Relaxed structures: CdInPS

Films of CdInPS with (11-20) faces were cut to different thicknesses. Each has the bulk's composition, and bare surfaces. Indices refer to the conventional cell of the ordered crystal (R3m). The in-plane lattice was held at the bulk's, and all atoms relaxed.

CdInPS (R3m), relaxed in AM05 (SIESTA):
{"group": "R3m", "cell": {"a": 4.171, "c": 20.445}, "sites": [["Cd", "3a", 0, 0, 0.9998], ["In", "3a", 0, 0, 0.4962], ["P", "3a", 0, 0, 0.1238], ["S", "3a", 0, 0, 0.6212]]}

The (11-20) surface of CdInPS (R3m), 4.1 Å film, relaxed in HSE06 (VASP):
8
Lattice="7.2357 0.004 0 -2.4012 6.8025 0 0 0 15.0654" pbc="T T F"
P 1.075 4.355 6.193
S 5.721 0.964 6.423
Cd -1.017 3.343 7.126
In 1.308 6.589 7.248
In 2.509 3.188 7.818
Cd -2.218 6.745 7.939
S 4.52 4.365 8.642
P 2.275 0.953 8.872

The (11-20) surface of CdInPS (R3m), 4.1 Å film, relaxed in PBEsol (GPAW):
8
Lattice="7.1654 -0.0007 0 -2.3822 6.7489 0 0 0 15.0654" pbc="T T F"
P 1.049 4.31 6.171
S 5.674 0.966 6.417
Cd -1.007 3.319 7.15
In 1.291 6.528 7.262
In 2.482 3.153 7.803
Cd -2.198 6.694 7.915
S 4.483 4.34 8.649
P 2.241 0.936 8.894

The (11-20) surface of CdInPS (R3m), 4.1 Å film, relaxed in r2SCAN (VASP):
8
Lattice="7.2332 0.0037 0 -2.4006 6.8009 0 0 0 15.0654" pbc="T T F"
P 1.07 4.351 6.187
S 5.716 0.969 6.416
Cd -1.013 3.346 7.138
In 1.31 6.581 7.257
In 2.51 3.181 7.809
Cd -2.213 6.747 7.927
S 4.516 4.37 8.65
P 2.27 0.95 8.878

The (11-20) surface of CdInPS (R3m), 4.1 Å film, relaxed in AM05 (SIESTA):
8
Lattice="7.2327 -0.0009 0 -2.4048 6.8129 0 0 0 15.0654" pbc="T T F"
P 1.054 4.354 6.156
S 5.731 0.971 6.379
Cd -1.014 3.347 7.163
In 1.301 6.594 7.264
In 2.504 3.188 7.802
Cd -2.216 6.753 7.903
S 4.529 4.377 8.686
P 2.256 0.948 8.909

The (11-20) surface of CdInPS (R3m), 6.2 Å film, relaxed in HSE06 (VASP):
12
Lattice="7.2357 0.004 0 -2.4012 6.8025 0 0 0 17.1308" pbc="T T F"
P 1.289 4.206 6.243
S 5.826 0.88 6.412
Cd -0.99 3.337 6.815
In 1.269 6.599 6.851
Cd 7.048 0.086 8.565
P 2.221 0.967 8.565
In 2.195 3.547 8.565
S 4.642 4.311 8.565
Cd -0.99 3.337 10.316
In 1.269 6.599 10.279
S 5.826 0.88 10.719
P 1.289 4.206 10.888

The (11-20) surface of CdInPS (R3m), 6.2 Å film, relaxed in PBEsol (GPAW):
12
Lattice="7.1654 -0.0007 0 -2.3822 6.7489 0 0 0 17.1308" pbc="T T F"
P 1.284 4.156 6.232
S 5.781 0.873 6.418
Cd -0.958 3.298 6.871
In 1.24 6.54 6.873
Cd 6.945 0.095 8.565
P 2.162 0.966 8.565
In 2.165 3.535 8.565
S 4.603 4.292 8.565
Cd -0.958 3.298 10.259
In 1.24 6.54 10.258
S 5.781 0.873 10.713
P 1.284 4.156 10.899

The (11-20) surface of CdInPS (R3m), 6.2 Å film, relaxed in r2SCAN (VASP):
12
Lattice="7.2332 0.0037 0 -2.4006 6.8009 0 0 0 17.1308" pbc="T T F"
P 1.292 4.2 6.235
S 5.825 0.88 6.405
Cd -0.977 3.333 6.832
In 1.264 6.595 6.849
Cd 7.037 0.097 8.565
P 2.212 0.967 8.565
In 2.191 3.548 8.565
S 4.638 4.318 8.565
Cd -0.977 3.333 10.298
In 1.264 6.595 10.282
S 5.825 0.88 10.726
P 1.292 4.2 10.895

The (11-20) surface of CdInPS (R3m), 6.2 Å film, relaxed in AM05 (SIESTA):
12
Lattice="7.2327 -0.0009 0 -2.4048 6.8129 0 0 0 17.1308" pbc="T T F"
P 1.29 4.195 6.212
S 5.852 0.867 6.384
Cd -0.978 3.33 6.849
In 1.254 6.603 6.862
Cd 7.02 0.104 8.565
P 2.19 0.981 8.565
In 2.167 3.574 8.565
S 4.642 4.335 8.565
Cd -0.978 3.33 10.281
In 1.254 6.603 10.269
S 5.852 0.867 10.747
P 1.29 4.195 10.919

The (11-20) surface of CdInPS (R3m), 8.3 Å film, relaxed in HSE06 (VASP):
16
Lattice="7.2357 0.004 0 -2.4012 6.8025 0 0 0 19.1962" pbc="T T F"
P 1.261 4.224 6.184
S 5.843 0.877 6.396
Cd -0.966 3.32 6.903
In 1.332 6.564 6.982
Cd 7.139 0.056 8.428
In 2.256 3.456 8.383
S 4.651 4.286 8.607
P 2.294 0.92 8.652
P 1.094 4.321 10.545
S 5.851 0.885 10.589
In 3.456 0.055 10.813
Cd 5.938 3.457 10.768
In 2.532 3.163 12.214
Cd -2.167 6.721 12.293
S 4.643 4.278 12.8
P 2.461 0.823 13.012

The (11-20) surface of CdInPS (R3m), 8.3 Å film, relaxed in PBEsol (GPAW):
16
Lattice="7.1654 -0.0007 0 -2.3822 6.7489 0 0 0 19.1962" pbc="T T F"
P 1.245 4.174 6.174
S 5.803 0.871 6.416
Cd -0.938 3.283 6.971
In 1.311 6.5 7.014
Cd 7.052 0.06 8.444
In 2.227 3.434 8.384
S 4.611 4.264 8.621
P 2.251 0.911 8.669
P 1.06 4.286 10.527
S 5.802 0.89 10.575
In 3.418 0.059 10.812
Cd 5.861 3.434 10.753
In 2.502 3.125 12.182
Cd -2.129 6.658 12.225
S 4.612 4.246 12.78
P 2.436 0.799 13.022

The (11-20) surface of CdInPS (R3m), 8.3 Å film, relaxed in r2SCAN (VASP):
16
Lattice="7.2332 0.0037 0 -2.4006 6.8009 0 0 0 19.1962" pbc="T T F"
P 1.26 4.216 6.178
S 5.845 0.878 6.387
Cd -0.955 3.316 6.928
In 1.33 6.559 6.978
Cd 7.134 0.064 8.426
In 2.251 3.456 8.385
P 2.289 0.919 8.649
S 4.647 4.292 8.615
P 1.088 4.319 10.548
S 5.847 0.891 10.582
In 3.451 0.055 10.811
Cd 5.934 3.465 10.77
In 2.53 3.158 12.218
Cd -2.155 6.716 12.268
S 4.644 4.278 12.809
P 2.461 0.815 13.018

The (11-20) surface of CdInPS (R3m), 8.3 Å film, relaxed in AM05 (SIESTA):
16
Lattice="7.2327 -0.0009 0 -2.4048 6.8129 0 0 0 19.1962" pbc="T T F"
P 1.249 4.209 6.149
S 5.871 0.869 6.362
Cd -0.956 3.311 6.958
In 1.327 6.563 6.988
Cd 7.127 0.065 8.419
In 2.237 3.469 8.374
S 4.652 4.308 8.63
P 2.275 0.924 8.658
P 1.073 4.331 10.538
S 5.855 0.902 10.566
In 3.439 0.063 10.822
Cd 5.925 3.472 10.777
In 2.529 3.156 12.208
Cd -2.158 6.717 12.238
S 4.669 4.275 12.834
P 2.452 0.802 13.047
